Relaxed structures from a DFT study of an N vacancy near the interface of SiO2 on GaN(1-100)

They can include metastable forms and reference structures, such as a clean host or a free molecule. Learned potentials proposed many of the starting structures, and made any amorphous part.

A periodic cell (Ga80H4N79O70Si35, charge +2, net moment 1 μB), relaxed in HSE06:
268
Lattice="12.7344 0 0 0 10.3688 0 -0.7418 0.9081 25.2844" pbc="T T T"
N 10.893 4.702 0.408
Ga 10.874 2.739 0.543
N 1.397 4.76 0.649
N 4.573 4.843 0.628
Ga 10.923 7.943 0.63
Ga 1.395 8.055 0.58
N 10.851 9.896 0.643
N 1.46 10.046 0.6
Ga 1.405 2.815 0.657
N 7.714 4.618 0.695
Ga 7.738 8.027 0.682
Ga 4.615 2.897 0.773
Ga 4.561 8.064 0.788
N 4.618 10.02 0.829
Ga 7.729 2.709 0.927
N 7.696 9.996 0.903
Ga 12.475 5.45 1.411
Ga 12.515 0.234 1.459
N 12.514 2.191 1.55
Ga 9.334 5.375 1.526
Ga 6.176 5.439 1.636
Ga 2.971 5.504 1.554
N 9.344 7.321 1.619
N 12.549 7.388 1.576
Ga 9.344 0.217 1.709
Ga 2.983 0.28 1.669
N 2.966 2.238 1.688
N 9.408 2.165 1.718
N 2.919 7.434 1.665
N 6.16 7.38 1.683
Ga 6.149 0.275 1.827
N 6.107 2.217 1.833
Ga 12.324 2.906 3.284
N 12.506 4.806 3.334
Ga 3.126 2.936 3.423
N 2.974 4.836 3.428
N 9.351 4.782 3.411
Ga 12.512 7.977 3.404
N 12.518 9.982 3.362
Ga 9.344 2.835 3.508
N 6.154 4.811 3.488
Ga 2.964 7.997 3.488
Ga 6.169 8.011 3.514
Ga 9.344 7.98 3.453
N 9.354 9.941 3.517
N 2.974 9.994 3.492
Ga 6.176 2.868 3.599
N 6.147 9.962 3.605
Ga 1.351 5.437 4.335
Ga 10.95 0.22 4.385
N 10.977 2.188 4.406
Ga 7.771 5.436 4.392
Ga 10.923 5.441 4.356
Ga 4.575 5.467 4.414
N 1.356 7.398 4.41
N 4.548 7.403 4.425
N 7.766 7.378 4.417
N 10.954 7.382 4.385
Ga 1.346 10.348 4.371
Ga 4.554 0.247 4.466
Ga 7.771 0.228 4.455
N 4.534 2.21 4.465
N 7.778 2.191 4.451
Ga 10.935 2.851 6.244
N 1.367 4.806 6.185
N 4.565 4.807 6.236
N 7.766 4.793 6.226
N 10.939 4.797 6.193
Ga 10.949 8.017 6.24
N 1.37 9.984 6.222
N 10.955 9.974 6.217
Ga 7.772 2.841 6.281
Ga 4.574 2.863 6.289
Ga 1.373 7.991 6.276
Ga 4.559 8.028 6.277
Ga 7.762 8.017 6.263
N 4.548 9.98 6.272
N 7.763 9.969 6.272
Ga 1.377 2.918 6.427
N 2.965 2.197 7.146
N 12.522 2.194 7.144
N 6.166 2.202 7.161
N 9.367 2.199 7.175
Ga 6.178 5.437 7.166
Ga 9.351 5.43 7.167
Ga 12.495 5.446 7.167
Ga 2.981 5.453 7.158
N -0.202 7.388 7.203
N 2.96 7.396 7.201
N 6.153 7.385 7.165
N 9.369 7.38 7.154
Ga 2.966 10.604 7.182
Ga 6.161 10.611 7.175
Ga 9.361 10.609 7.168
Ga 12.516 10.6 7.175
Ga -0.232 2.841 9.023
Ga 2.977 2.842 9.017
Ga 6.174 2.844 9.006
Ga 9.343 2.837 9.033
N -0.218 4.793 8.985
N 2.957 4.795 8.966
N 6.174 4.795 8.989
N 9.357 4.786 8.994
Ga 6.148 8.017 9.019
Ga 9.373 8.017 9
N -0.202 9.97 8.988
N 2.957 9.974 8.991
N 6.148 9.967 8.982
N 9.357 9.973 8.986
Ga -0.179 8.02 9.08
Ga 2.96 8.028 9.082
N 1.372 2.179 9.858
N 4.575 2.182 9.868
N 7.746 2.21 9.948
N 10.933 2.197 9.94
Ga 4.567 5.443 9.89
Ga 1.372 5.459 9.921
N 7.768 7.359 9.859
Ga 4.559 10.589 9.924
Ga 7.741 10.622 9.886
Ga 10.944 10.604 9.925
Ga 7.772 5.406 9.95
Ga 10.927 5.415 9.967
N 4.554 7.391 9.979
N 10.956 7.368 9.952
Ga 1.381 10.579 9.954
N 1.402 7.401 10.077
Ga 4.561 2.842 11.685
Ga 1.377 2.868 11.656
N 1.363 4.829 11.715
N 4.562 4.797 11.678
Ga 7.776 8.031 11.655
N 10.951 9.949 11.726
N 4.535 9.953 11.729
N 7.725 9.976 11.672
Ga 7.715 2.831 11.827
Ga 10.942 2.847 11.797
N 7.789 4.771 11.796
N 10.909 4.793 11.803
Ga 10.961 8 11.79
N 1.386 9.928 11.761
Ga 4.578 8.02 11.863
Ga 1.417 8.011 12.043
N 2.952 2.219 12.515
N -0.163 2.141 12.612
N 9.339 2.141 12.641
N 6.253 7.327 12.605
N 9.323 7.417 12.648
Ga 9.327 10.576 12.602
N 6.096 2.133 12.723
Ga 2.987 5.407 12.665
Ga 6.149 5.373 12.661
Ga -0.201 10.542 12.704
Ga 6.139 10.54 12.676
Ga 2.964 10.61 12.728
Ga -0.211 5.366 12.761
Ga 9.342 5.438 12.823
N -0.24 7.318 12.908
N 3.101 7.363 13.101
H 9.367 2.412 13.625
Si 2.894 2.851 14.167
O -0.181 4.331 14.247
O 2.88 4.434 14.152
O 5.982 4.396 14.175
O 6.096 9.523 14.183
O 9.157 9.764 14.188
H 2.886 10.262 14.205
Si 0.038 2.753 14.253
Si 5.757 2.829 14.338
Si 6.374 7.955 14.259
Si 9.217 8.173 14.261
O -0.222 9.604 14.264
Si 12.152 8.07 14.524
O 9.459 5.028 14.586
O 1.508 2.282 14.774
O 4.273 2.337 14.809
O 5.21 7.06 14.929
Si 3.638 7.475 14.898
O 7.83 7.588 14.884
O 10.607 7.747 14.932
O 11.646 1.922 15.049
O 6.667 2.148 15.442
O 3.704 8.909 15.682
O 2.849 6.442 15.842
O 0.163 7.377 15.761
Si 9.352 4.71 16.162
O 7.891 4.138 16.505
Si 11.359 2.294 16.596
O 10.374 3.538 16.588
Si 7.265 2.707 16.833
O 8.239 1.486 17.153
O 9.608 5.878 17.243
O 0.025 2.721 17.259
Si 3.9 9.16 17.292
O 10.768 1.032 17.401
Si 0.098 7.582 17.383
Si 2.785 6.41 17.477
O 0.401 9.157 17.579
O 2.794 10.287 17.643
O 1.246 6.582 17.933
O 3.629 7.704 17.961
O 5.284 9.627 18.01
O 6.294 2.968 18.078
Si 9.359 1.077 18.194
O 3.421 5.093 18.153
O 11.48 7.287 18.188
Si 1.439 9.988 18.477
Si 10.114 6.543 18.617
Si 0.433 2.504 18.804
O 9.034 10.024 18.802
O 0.815 0.966 19.057
O 1.643 3.466 19.115
O 8.937 7.513 19.14
O 9.419 2.229 19.33
Si 3.101 4.025 19.335
O 4.15 2.812 19.393
Si 5.733 2.564 19.525
Si 5.631 9.855 19.602
O 1.838 9.013 19.678
O 6.043 1.026 19.846
O 11.955 2.932 19.76
Si 8.55 8.903 19.834
O 10.43 5.603 19.925
O 6.939 8.99 20.051
Si 10.601 2.393 20.422
O 4.316 9.572 20.529
O 6.379 3.424 20.749
O 3.127 4.686 20.803
Si 2.92 8.79 20.83
O 3.31 7.248 20.936
O 10.894 0.92 20.985
O 8.164 5.331 21.164
O 5.48 5.835 21.233
O 9.419 9.098 21.21
Si 9.762 5.075 21.303
O 10.094 3.499 21.481
Si 6.688 4.794 21.532
Si 3.88 5.892 21.514
O 12.054 8.983 21.776
Si 10.707 9.905 21.78
O 2.063 9.171 22.143
O 10.338 5.758 22.703
Si 0.582 9.29 22.771
O 3.496 5.787 23.105
O 0.3 10.873 23.123
O 6.704 4.698 23.168
O 10.518 10.392 23.315
O 8.21 11.053 23.831
O 2.624 0.885 23.853
O 5.424 11.073 23.897
O 8.272 6.636 23.971
Si 9.876 6.47 24.077
O 0.555 8.434 24.146
Si 1.094 1.291 24.242
Si 6.901 5.872 24.239
O 5.632 6.842 24.157
Si 9.748 1.026 24.265
Si 4.041 6.628 24.348
O 10.11 2.586 24.353
O 0.795 2.854 24.367
O 10.47 7.907 24.383
Si 6.858 1.176 24.538
Si 4.026 1.3 24.492
O 4.056 2.893 24.541
O 3.461 8.095 24.529
H 7.042 8.754 24.452
O 6.94 2.748 24.661
H 0.693 5.999 24.965

A periodic cell (Ga80H4N79O70Si35, charge +1), relaxed in HSE06:
268
Lattice="12.7344 0 0 0 10.3688 0 -0.7418 0.9081 25.2844" pbc="T T T"
N 10.896 4.702 0.424
Ga 10.894 2.735 0.592
N 4.569 4.837 0.644
Ga 1.394 8.047 0.6
N 1.461 10.038 0.61
Ga 1.406 2.805 0.686
N 7.713 4.612 0.708
N 1.396 4.753 0.671
Ga 10.929 7.938 0.651
Ga 7.736 8.022 0.695
N 10.854 9.892 0.655
Ga 4.593 2.887 0.825
Ga 4.553 8.056 0.806
N 4.616 10.013 0.841
Ga 7.727 2.703 0.949
N 7.695 9.992 0.913
Ga 12.519 0.237 1.485
Ga 9.335 5.369 1.541
Ga 12.48 5.433 1.455
N 12.52 2.189 1.586
Ga 2.967 5.485 1.592
N 9.342 7.316 1.628
N 12.55 7.382 1.594
Ga 9.345 0.214 1.723
Ga 2.981 0.282 1.689
N 2.96 2.235 1.719
N 9.406 2.159 1.73
Ga 6.172 5.431 1.652
N 2.917 7.426 1.681
N 6.159 7.373 1.69
Ga 6.146 0.268 1.841
N 6.108 2.207 1.846
Ga 12.47 2.847 3.388
N 2.962 4.808 3.445
N 9.352 4.779 3.42
N 12.514 4.786 3.354
Ga 12.529 8.003 3.423
N 12.532 9.993 3.379
Ga 9.366 2.829 3.519
Ga 2.962 2.864 3.523
N 6.151 4.806 3.498
Ga 2.946 8.021 3.504
Ga 6.161 8.002 3.525
Ga 9.348 7.974 3.464
N 9.354 9.935 3.527
N 2.963 10.001 3.507
Ga 6.149 2.86 3.612
N 6.146 9.953 3.615
Ga 1.352 5.445 4.342
Ga 1.352 0.186 4.377
Ga 10.956 0.222 4.389
N 7.777 2.19 4.45
N 10.982 2.184 4.412
Ga 4.553 5.447 4.409
Ga 7.769 5.426 4.395
Ga 10.939 5.427 4.353
N 1.355 7.394 4.415
N 4.538 7.392 4.425
N 7.765 7.37 4.421
N 10.96 7.375 4.387
Ga 4.548 0.249 4.469
Ga 7.771 0.228 4.457
N 4.519 2.205 4.466
Ga 1.379 2.846 6.23
Ga 10.941 2.84 6.242
N 1.366 4.786 6.178
N 4.562 4.799 6.24
N 7.765 4.788 6.231
N 10.939 4.79 6.197
Ga 10.954 8.009 6.237
N 1.37 9.992 6.211
N 10.954 9.965 6.222
Ga 7.771 2.835 6.276
Ga 4.564 2.85 6.284
Ga 1.372 8.013 6.258
Ga 4.551 8.018 6.272
Ga 7.761 8.011 6.262
N 4.548 9.97 6.276
N 7.762 9.964 6.276
N -0.198 2.194 7.126
N 2.951 2.196 7.132
Ga 2.961 5.436 7.143
N 6.166 2.196 7.161
N 9.365 2.193 7.176
Ga 6.172 5.43 7.158
Ga 9.356 5.424 7.16
Ga 12.513 5.429 7.151
N -0.196 7.381 7.199
N 2.952 7.388 7.197
N 6.15 7.38 7.165
N 9.369 7.375 7.154
Ga 2.959 10.608 7.171
Ga 6.157 10.606 7.168
Ga 9.363 10.604 7.163
Ga 12.522 10.605 7.164
Ga -0.216 2.838 8.982
Ga 2.961 2.839 8.977
Ga 6.17 2.84 8.997
Ga 9.346 2.834 9.023
N -0.217 4.792 8.982
N 2.955 4.794 8.964
N 6.173 4.793 8.989
N 9.357 4.784 8.993
Ga 6.146 8.014 9.011
Ga 9.373 8.015 8.992
N -0.201 9.966 8.984
N 2.956 9.97 8.987
N 6.147 9.965 8.982
N 9.357 9.971 8.986
Ga -0.178 8.015 9.063
Ga 2.958 8.024 9.065
N 1.371 2.176 9.853
N 4.566 2.184 9.857
N 7.745 2.209 9.945
N 10.942 2.199 9.927
Ga 4.561 5.439 9.877
Ga 7.772 5.404 9.94
Ga 1.372 5.455 9.91
N 7.768 7.357 9.856
N 10.957 7.366 9.947
Ga 1.381 10.578 9.941
Ga 4.554 10.59 9.911
Ga 7.741 10.621 9.877
Ga 10.948 10.606 9.911
Ga 10.931 5.412 9.954
N 4.551 7.389 9.975
N 1.402 7.399 10.075
Ga 1.377 2.868 11.64
Ga 7.776 8.031 11.646
Ga 4.556 2.842 11.667
N 1.363 4.83 11.711
N 4.562 4.798 11.672
N 4.534 9.955 11.723
N 7.724 9.976 11.668
N 10.952 9.95 11.719
Ga 7.716 2.831 11.815
Ga 10.946 2.846 11.775
N 7.79 4.772 11.793
N 10.909 4.793 11.798
Ga 4.577 8.02 11.849
Ga 10.961 8.002 11.777
N 1.387 9.928 11.755
Ga 1.415 8.01 12.025
N 2.951 2.221 12.51
N -0.162 2.143 12.607
N 9.343 2.142 12.63
N 6.252 7.328 12.602
N 9.323 7.418 12.643
Ga 9.328 10.577 12.59
N 6.094 2.135 12.716
Ga -0.211 5.366 12.749
Ga 2.986 5.407 12.655
Ga 6.148 5.373 12.651
Ga -0.201 10.543 12.693
Ga 6.137 10.541 12.664
Ga 2.963 10.611 12.717
Ga 9.344 5.438 12.814
N -0.24 7.319 12.904
N 3.103 7.364 13.099
H 9.374 2.414 13.613
O 2.883 4.438 14.147
Si 0.039 2.757 14.242
Si 2.895 2.854 14.157
O -0.182 4.335 14.243
O 5.984 4.399 14.171
O 6.096 9.528 14.178
O 9.161 9.768 14.181
H 2.887 10.269 14.196
Si 5.756 2.831 14.327
Si 6.375 7.959 14.251
Si 9.218 8.176 14.251
O -0.225 9.608 14.259
Si 12.15 8.073 14.514
O 9.459 5.04 14.587
O 1.509 2.29 14.771
O 4.272 2.342 14.806
O 5.212 7.069 14.932
Si 3.638 7.478 14.888
O 7.831 7.596 14.88
O 10.606 7.752 14.929
O 11.652 1.928 15.05
O 6.665 2.153 15.438
O 3.698 8.911 15.681
O 2.852 6.445 15.838
O 0.161 7.385 15.757
Si 9.352 4.717 16.16
O 7.892 4.141 16.503
Si 11.363 2.303 16.593
O 10.377 3.546 16.586
Si 7.261 2.712 16.827
O 8.237 1.492 17.154
O 0.026 2.727 17.264
O 9.602 5.878 17.252
Si 3.897 9.16 17.289
O 10.768 1.041 17.399
Si 0.096 7.584 17.377
Si 2.784 6.412 17.471
O 0.4 9.158 17.583
O 2.792 10.288 17.645
O 1.244 6.584 17.926
O 3.628 7.704 17.96
O 5.281 9.628 18.009
O 6.29 2.973 18.072
Si 9.36 1.088 18.195
O 3.417 5.095 18.151
O 11.48 7.285 18.185
Si 1.44 9.987 18.481
Si 10.113 6.548 18.623
Si 0.434 2.505 18.809
O 9.035 10.036 18.805
O 0.813 0.966 19.059
O 1.648 3.461 19.118
O 8.941 7.526 19.14
O 9.423 2.242 19.328
Si 3.101 4.035 19.341
O 4.155 2.828 19.403
Si 5.737 2.573 19.525
Si 5.629 9.861 19.602
O 1.842 9.011 19.68
O 6.042 1.032 19.838
O 11.957 2.937 19.766
Si 8.553 8.914 19.839
O 10.429 5.615 19.935
O 6.94 8.998 20.048
Si 10.601 2.401 20.427
O 4.314 9.58 20.528
O 6.393 3.427 20.744
O 3.115 4.703 20.804
Si 2.92 8.795 20.84
O 3.321 7.257 20.946
O 10.891 0.925 20.981
O 8.164 5.339 21.166
O 5.476 5.827 21.237
O 9.42 9.109 21.213
Si 9.763 5.086 21.318
O 10.093 3.508 21.483
Si 6.691 4.795 21.542
Si 3.878 5.897 21.53
O 12.054 8.995 21.784
Si 10.707 9.917 21.793
O 2.059 9.177 22.146
O 10.34 5.763 22.714
Si 0.581 9.299 22.787
O 3.49 5.787 23.115
O 0.304 10.881 23.131
O 6.708 4.69 23.171
O 10.517 10.412 23.319
O 8.211 11.059 23.844
O 2.625 0.891 23.861
O 5.422 11.083 23.907
O 8.272 6.619 23.976
Si 9.877 6.466 24.101
O 5.628 6.823 24.158
O 0.554 8.439 24.155
Si 9.748 1.035 24.289
Si 1.094 1.292 24.264
Si 6.9 5.859 24.255
O 10.11 2.594 24.381
O 0.792 2.854 24.383
Si 4.037 6.618 24.37
O 10.456 7.913 24.389
Si 4.024 1.306 24.514
O 3.467 8.091 24.537
H 7.036 8.745 24.465
Si 6.856 1.179 24.554
O 4.05 2.898 24.575
O 6.939 2.75 24.674
H 0.69 5.994 24.989

A periodic cell (Ga80H4N79O70Si35, net moment 1 μB), relaxed in HSE06:
268
Lattice="12.7344 0 0 0 10.3688 0 -0.7418 0.9081 25.2844" pbc="T T T"
N 10.885 4.683 0.425
Ga 10.879 2.712 0.592
Ga 1.379 8.028 0.615
N 10.822 9.864 0.638
N 1.446 10.022 0.624
Ga 1.398 2.781 0.738
N 7.703 4.6 0.713
N 1.397 4.729 0.691
N 4.561 4.829 0.656
Ga 10.919 7.91 0.658
Ga 7.721 8.009 0.704
Ga 4.533 8.054 0.82
Ga 4.553 2.877 0.886
N 4.59 10.012 0.863
N 7.672 9.98 0.914
Ga 7.709 2.688 0.955
Ga 12.487 0.207 1.482
Ga 9.33 5.349 1.55
Ga 12.479 5.377 1.488
N 12.484 2.156 1.564
Ga 2.961 5.483 1.612
N 9.327 7.296 1.63
N 12.536 7.33 1.589
Ga 9.328 0.193 1.725
Ga 2.955 0.291 1.732
N 9.385 2.138 1.727
Ga 6.162 5.422 1.665
N 2.904 7.426 1.689
N 6.145 7.365 1.696
N 2.934 2.243 1.813
Ga 6.128 0.262 1.854
N 6.099 2.2 1.86
N 12.457 9.905 3.339
Ga 12.527 2.698 3.428
N 12.532 4.701 3.375
N 9.352 4.76 3.421
Ga 12.508 7.963 3.418
Ga 9.366 2.81 3.518
N 2.982 4.842 3.45
N 6.155 4.802 3.507
Ga 9.343 7.949 3.469
Ga 2.922 8.033 3.517
Ga 6.152 7.998 3.532
N 9.327 9.909 3.526
N 2.925 10.003 3.535
Ga 6.152 2.852 3.627
N 6.132 9.944 3.624
Ga 2.926 2.891 3.668
Ga 1.252 0.278 4.319
Ga 10.936 0.195 4.378
N 10.946 2.154 4.415
Ga 1.358 5.429 4.352
Ga 7.775 5.416 4.397
Ga 10.957 5.377 4.352
Ga 4.556 5.457 4.416
N 10.946 7.33 4.392
N 1.338 7.378 4.413
N 4.531 7.401 4.433
N 7.756 7.359 4.427
Ga 4.524 0.248 4.474
Ga 7.758 0.221 4.459
N 4.56 2.196 4.491
N 7.779 2.181 4.456
Ga 1.484 2.878 6.131
Ga 10.971 2.824 6.232
N 1.376 4.832 6.209
N 7.774 4.782 6.238
N 10.949 4.778 6.208
Ga 1.371 8.031 6.239
Ga 10.96 8 6.23
N 1.372 10.001 6.179
N 10.958 9.956 6.221
Ga 4.585 2.847 6.296
Ga 7.791 2.828 6.277
N 4.573 4.804 6.251
Ga 4.554 8.027 6.275
Ga 7.764 8.008 6.262
N 4.555 9.972 6.286
N 7.766 9.96 6.281
N -0.136 2.212 7.085
Ga -0.208 5.436 7.149
Ga 2.968 5.453 7.147
Ga -0.19 10.623 7.134
N 2.99 2.196 7.167
N 6.193 2.198 7.178
N 9.387 2.19 7.182
Ga 6.18 5.43 7.158
Ga 9.369 5.419 7.155
N -0.193 7.39 7.2
N 2.954 7.405 7.2
N 6.155 7.38 7.172
N 9.372 7.371 7.157
Ga 2.952 10.616 7.155
Ga 6.161 10.61 7.168
Ga 9.374 10.602 7.156
Ga -0.186 2.843 8.939
Ga 2.978 2.846 8.977
Ga 6.186 2.845 9.001
Ga 9.364 2.837 9.017
N -0.207 4.798 8.986
N 2.969 4.805 8.975
N 6.184 4.798 8.998
N 9.366 4.787 8.997
Ga -0.171 8.029 9.049
Ga 6.153 8.02 9.008
Ga 9.381 8.018 8.986
N -0.19 9.98 8.971
N 2.963 9.978 8.986
N 6.156 9.97 8.988
N 9.366 9.974 8.987
Ga 2.964 8.035 9.058
N 1.384 2.186 9.854
N 4.584 2.192 9.871
N 10.968 2.207 9.912
Ga 4.572 5.447 9.878
Ga 7.783 5.41 9.937
Ga 10.944 5.417 9.946
Ga 1.381 5.464 9.905
N 7.776 7.363 9.86
N 10.966 7.373 9.945
Ga 1.388 10.59 9.928
Ga 4.56 10.6 9.904
Ga 7.751 10.627 9.872
Ga 10.962 10.615 9.896
N 7.763 2.215 9.952
N 4.558 7.397 9.979
N 1.407 7.409 10.075
Ga 1.386 2.879 11.631
Ga 7.784 8.039 11.643
Ga 4.567 2.852 11.668
N 1.372 4.841 11.713
N 4.573 4.809 11.679
N 4.542 9.965 11.723
N 7.733 9.984 11.669
N 10.962 9.959 11.711
Ga 7.73 2.839 11.813
Ga 10.962 2.853 11.755
N 7.799 4.781 11.797
N 10.919 4.801 11.797
Ga 4.585 8.03 11.843
Ga 10.969 8.011 11.767
N 1.395 9.939 11.751
Ga 1.42 8.019 12.01
N 2.959 2.234 12.511
N -0.152 2.152 12.604
N 9.36 2.151 12.623
N 6.261 7.338 12.605
N 9.333 7.427 12.643
Ga 9.34 10.586 12.58
N 6.106 2.145 12.722
Ga -0.202 5.374 12.744
Ga 2.995 5.416 12.651
Ga 6.159 5.381 12.651
Ga -0.192 10.552 12.684
Ga 2.97 10.621 12.71
Ga 6.145 10.551 12.659
Ga 9.355 5.445 12.808
N -0.233 7.329 12.902
N 3.112 7.374 13.1
H 9.402 2.423 13.605
O 2.89 4.45 14.149
Si 0.047 2.767 14.236
Si 2.901 2.866 14.153
O -0.178 4.345 14.243
O 5.995 4.41 14.177
Si 6.383 7.972 14.249
Si 9.228 8.187 14.246
O 6.104 9.541 14.179
O 9.175 9.78 14.176
H 2.89 10.285 14.192
Si 5.763 2.841 14.325
O -0.22 9.62 14.256
Si 12.157 8.084 14.506
O 9.465 5.046 14.587
O 1.515 2.304 14.773
O 4.278 2.356 14.807
O 5.221 7.085 14.937
Si 3.644 7.487 14.88
O 7.84 7.611 14.881
O 10.614 7.762 14.93
O 11.661 1.936 15.047
O 6.663 2.159 15.442
O 3.697 8.919 15.679
O 2.858 6.455 15.835
O 0.166 7.398 15.755
Si 9.36 4.719 16.156
O 7.9 4.145 16.504
Si 11.369 2.304 16.588
O 10.384 3.548 16.586
Si 7.265 2.717 16.826
O 8.241 1.496 17.147
O 0.03 2.724 17.268
O 9.61 5.877 17.251
Si 3.896 9.165 17.285
O 10.771 1.041 17.39
Si 0.096 7.591 17.375
Si 2.787 6.419 17.465
O 0.395 9.164 17.591
O 2.789 10.291 17.646
O 1.246 6.59 17.921
O 3.631 7.709 17.959
O 5.279 9.635 18.007
O 6.298 2.977 18.075
O 3.415 5.101 18.146
Si 9.364 1.089 18.187
O 11.482 7.285 18.186
Si 1.44 9.988 18.487
Si 10.114 6.548 18.623
Si 0.436 2.507 18.813
O 9.033 10.036 18.791
O 0.819 0.969 19.067
O 1.65 3.466 19.118
O 8.936 7.526 19.126
O 9.427 2.243 19.319
Si 3.101 4.044 19.341
O 4.157 2.838 19.398
Si 5.738 2.579 19.526
Si 5.625 9.865 19.601
O 1.847 9.008 19.68
O 6.038 1.036 19.836
O 11.959 2.939 19.766
Si 8.552 8.915 19.828
O 10.425 5.62 19.939
O 6.939 9.002 20.038
Si 10.6 2.4 20.424
O 4.311 9.585 20.527
O 6.392 3.429 20.745
O 3.111 4.714 20.801
Si 2.917 8.8 20.85
O 10.891 0.92 20.964
O 3.324 7.264 20.957
O 8.159 5.338 21.163
O 5.471 5.824 21.24
O 9.422 9.105 21.196
Si 9.758 5.087 21.324
O 10.088 3.506 21.475
Si 3.875 5.9 21.544
Si 6.688 4.795 21.55
O 12.054 9.002 21.782
Si 10.704 9.916 21.788
O 2.049 9.191 22.145
O 10.335 5.755 22.716
Si 0.573 9.309 22.799
O 3.479 5.783 23.121
O 0.289 10.888 23.144
O 6.703 4.678 23.172
O 10.489 10.413 23.302
O 8.173 11.041 23.832
O 2.61 0.878 23.871
O 5.387 11.086 23.917
O 8.263 6.596 23.97
Si 9.869 6.45 24.113
O 5.618 6.803 24.154
O 0.548 8.441 24.156
Si 9.71 1.017 24.285
Si 1.083 1.284 24.293
Si 6.891 5.844 24.267
O 10.06 2.578 24.369
O 0.806 2.849 24.418
Si 4.027 6.605 24.389
O 10.435 7.905 24.378
Si 3.995 1.306 24.544
O 3.466 8.082 24.545
H 7.021 8.727 24.473
Si 6.828 1.168 24.56
O 4.005 2.897 24.621
O 6.912 2.74 24.675
H 0.681 5.958 25.006
